Relaxed point defects in MgSiO3 (P21/c)

Each is one defect in a periodic cell, named by the atoms that it adds and removes. Nearby atoms may have rearranged, and its site needn't be the most stable one. Unless it was free, the lattice is the bulk crystal's, which may come from another functional.

One interstitial S atom (Mg16O48SSi16, charge +1, atomic moments summing to 0.8 μB), loosely relaxed in r2SCAN:
81
Lattice="8.1878 0 5.0277 1.1867 8.8098 -5.0276 -1.1867 8.8098 5.0276" pbc="T T T"
Mg 2.901 8.981 -2.712
O 3.869 7.445 -1.683
O 1.41 11.516 -1.724
O 1.491 5.876 -1.289
Si 5.434 7.303 -1.26
O 1.57 8.964 -1.277
O 6.171 8.715 -1.09
Si 0.708 10.239 -0.871
Mg 2.335 4.357 -0.267
Mg 2.251 13.036 -0.271
Mg 2.399 7.464 -0.185
O 5.698 6.352 0.042
O 3.668 11.26 0.082
Mg 7.001 10.132 0.174
O 0.871 1.678 0.811
O 0.812 10.512 0.781
O 3.167 14.513 0.84
O 3.219 5.818 0.894
Si 8.688 7.384 0.858
O 3.284 8.785 1.01
O 0.992 4.234 1.212
O 0.859 7.388 1.239
O 0.942 13.076 1.215
Si 4.734 14.366 1.215
O 0.915 16.248 1.205
Si 4.044 1.842 1.339
Si 4.783 5.799 1.297
O 7.834 8.657 1.277
Si 3.982 10.183 1.295
O 7.94 11.771 1.273
O 5.422 12.954 1.417
Si 0.141 2.96 1.641
O 5.468 4.386 1.556
O 5.564 10.143 1.612
Si 0.121 11.785 1.637
O 8.009 6.119 1.73
Mg 1.778 5.73 2.309
Mg 1.745 8.893 2.292
Mg 1.765 14.592 2.288
O 5.095 6.855 2.512
O 3.068 2.027 2.614
O 3.092 10.728 2.601
O 5.061 15.201 2.622
Mg 6.488 3.132 2.741
Mg 6.454 8.641 2.73
Mg 6.423 11.797 2.683
O 0.247 11.521 3.296
Si 8.024 14.633 3.347
Si 8.095 5.88 3.388
O 2.609 7.338 3.406
O 2.734 13.301 3.42
O 2.702 4.438 3.554
O 0.236 5.764 3.693
Si 3.401 11.899 3.72
O 7.365 1.456 3.822
O 7.27 4.593 3.826
Si 4.182 7.317 3.823
O 0.413 8.962 3.771
O 7.318 10.208 3.782
O 7.178 13.354 3.756
Si 3.408 3.059 3.887
O 4.998 2.968 4.131
O 4.894 8.761 4.057
O 4.961 11.816 4.116
O 7.384 7.149 4.229
Si -0.427 10.257 4.173
O 7.402 15.919 4.232
Mg 1.078 7.302 4.719
O 4.543 6.108 4.955
O 2.459 11.524 5.074
Mg 5.834 10.211 5.19
Mg 5.838 13.333 5.239
Mg 5.893 4.486 5.262
Si 7.472 7.389 5.89
O 2.208 9.139 5.931
S 3.491 8.12 6.063
O 6.637 8.69 6.299
O 6.733 11.82 6.301
O 6.747 6.117 6.725
O 4.412 10.493 6.652
Mg 5.353 8.828 7.769

One interstitial S atom (Mg16O48SSi16, charge +3, atomic moments summing to 0.8 μB), loosely relaxed in r2SCAN:
81
Lattice="8.1878 0 5.0277 1.1867 8.8098 -5.0276 -1.1867 8.8098 5.0276" pbc="T T T"
Mg 2.833 8.795 -2.654
O 1.477 11.392 -1.661
O 3.836 7.387 -1.585
O 1.464 5.833 -1.264
O 1.535 8.867 -1.201
Si 5.385 7.447 -1.099
O 6.064 8.868 -0.882
Si 0.712 10.16 -0.788
Mg 2.258 4.275 -0.236
Mg 2.305 13.102 -0.185
Mg 2.385 7.39 -0.128
O 5.672 6.316 0.042
O 3.622 11.159 0.039
Mg 7.055 10.103 0.275
O 0.922 1.59 0.82
O 3.17 5.733 0.938
Si 8.655 7.353 0.899
O 0.809 10.458 0.853
O 3.165 14.727 0.882
O 3.361 8.702 1.047
O 5.944 13.161 1.112
O 0.762 4.19 1.194
O 0.848 7.386 1.231
O 0.984 13.038 1.249
O 0.871 16.187 1.23
Si 4.749 5.738 1.302
O 7.833 8.632 1.347
Si 4.002 10.133 1.302
O 7.991 11.592 1.361
O 5.451 4.332 1.569
O 5.58 10.269 1.603
Si 0.193 2.764 1.733
O 7.967 6.071 1.714
Si 0.119 11.767 1.666
Mg 1.696 8.954 2.238
Mg 1.707 5.749 2.302
Mg 1.796 14.5 2.388
O 3.034 1.591 2.499
O 5.039 6.807 2.533
O 3.062 10.724 2.528
O 5.1 15.755 2.596
Mg 6.471 3.024 2.672
Mg 6.458 11.748 2.735
Mg 6.47 8.691 2.763
O 2.494 4.163 3.32
O 0.213 11.524 3.336
Si 8.086 5.841 3.353
O 2.531 7.401 3.37
Si 8.011 14.649 3.405
Si 4.114 7.578 3.647
O 2.65 13.141 3.592
Si 3.119 2.738 3.651
O 0.223 5.753 3.737
O 0.347 8.958 3.715
O 7.135 13.367 3.717
O 7.324 4.492 3.775
O 7.335 10.191 3.833
Si 3.37 11.737 3.789
O 7.314 1.452 3.865
O 4.817 8.982 3.875
O 4.758 2.977 4.03
O 4.956 11.799 4.1
Si -0.465 10.245 4.169
O 7.331 7.057 4.256
O 7.372 15.932 4.261
S 4.632 4.574 4.673
Mg 0.952 7.38 4.681
O 4.352 6.82 5.111
O 2.509 11.041 5.056
Mg 5.817 10.179 5.202
Mg 5.803 13.303 5.234
Mg 6.971 4.587 5.662
Si 7.465 7.444 5.888
O 2.418 8.466 6.007
Si 3.168 6.939 6.2
O 6.604 8.698 6.315
Si 2.896 10.046 6.267
O 6.736 11.793 6.291
O 4.418 10.16 6.711
O 6.795 6.172 6.786
Mg 5.33 8.693 7.874

One interstitial S atom (Mg16O48SSi16, charge +5, atomic moments summing to 0.9 μB), loosely relaxed in r2SCAN:
81
Lattice="8.1878 0 5.0277 1.1867 8.8098 -5.0276 -1.1867 8.8098 5.0276" pbc="T T T"
Mg 2.867 8.828 -2.67
O 1.423 11.429 -1.706
O 3.848 7.396 -1.593
O 1.482 5.8 -1.291
O 1.569 8.869 -1.211
Si 5.396 7.448 -1.107
O 6.028 8.881 -0.786
Si 0.755 10.166 -0.805
Mg 2.218 4.238 -0.269
Mg 2.385 7.359 -0.161
O 3.453 10.918 -0.202
Mg 2.247 13.217 -0.224
O 5.663 6.253 -0.005
Mg 7.143 10.062 0.284
S 5.142 12.427 0.684
O 0.9 1.622 0.802
O 0.842 10.466 0.837
O 3.184 5.674 0.894
Si 8.661 7.375 0.906
O 3.207 14.749 0.89
O 0.724 4.232 1.148
O 3.446 8.614 1.082
O 0.879 7.387 1.214
Si 3.85 10.121 1.177
O 0.876 16.216 1.236
Si 4.753 5.709 1.288
O 7.948 11.601 1.33
O 1.029 13.04 1.296
O 6.101 13.286 1.343
O 7.804 8.627 1.404
O 5.398 10.868 1.4
O 5.45 4.283 1.56
Si 0.158 2.817 1.683
O 7.974 6.078 1.711
Si 0.138 11.751 1.662
Mg 1.692 5.763 2.278
Mg 1.667 8.905 2.258
O 3.072 1.675 2.394
O 3.028 10.746 2.444
Mg 1.802 14.594 2.356
O 5.087 6.749 2.509
O 5.136 15.833 2.582
Mg 6.514 3.003 2.656
Mg 6.697 11.793 2.946
Mg 6.664 8.431 2.969
Si 8.105 5.795 3.343
O 2.56 7.415 3.349
O 0.217 11.531 3.328
O 2.443 4.239 3.354
Si 8.035 14.723 3.427
Si 3.023 2.795 3.543
O 2.658 13.118 3.488
Si 4.151 7.551 3.603
O 7.274 4.482 3.727
O 0.242 5.848 3.747
O 0.336 8.965 3.709
O 4.892 8.988 3.692
Si 3.41 11.701 3.733
O 7.306 1.457 3.843
O 7.362 10.142 3.831
O 7.23 13.421 3.844
O 4.984 11.824 4.061
Si -0.47 10.252 4.16
O 4.576 3.109 4.283
O 7.365 7.004 4.28
O 7.36 15.996 4.272
Mg 0.999 7.43 4.697
O 2.554 11.039 4.983
O 4.416 6.825 5.06
Mg 5.836 10.156 5.185
Mg 5.854 13.362 5.275
Mg 6.792 4.632 5.573
Si 7.488 7.426 5.913
O 2.448 8.479 5.964
Si 3.247 6.944 6.151
Si 2.927 10.047 6.208
O 6.633 8.705 6.283
O 6.766 11.802 6.256
O 4.44 10.165 6.686
O 6.796 6.194 6.815
Mg 5.347 8.681 7.848
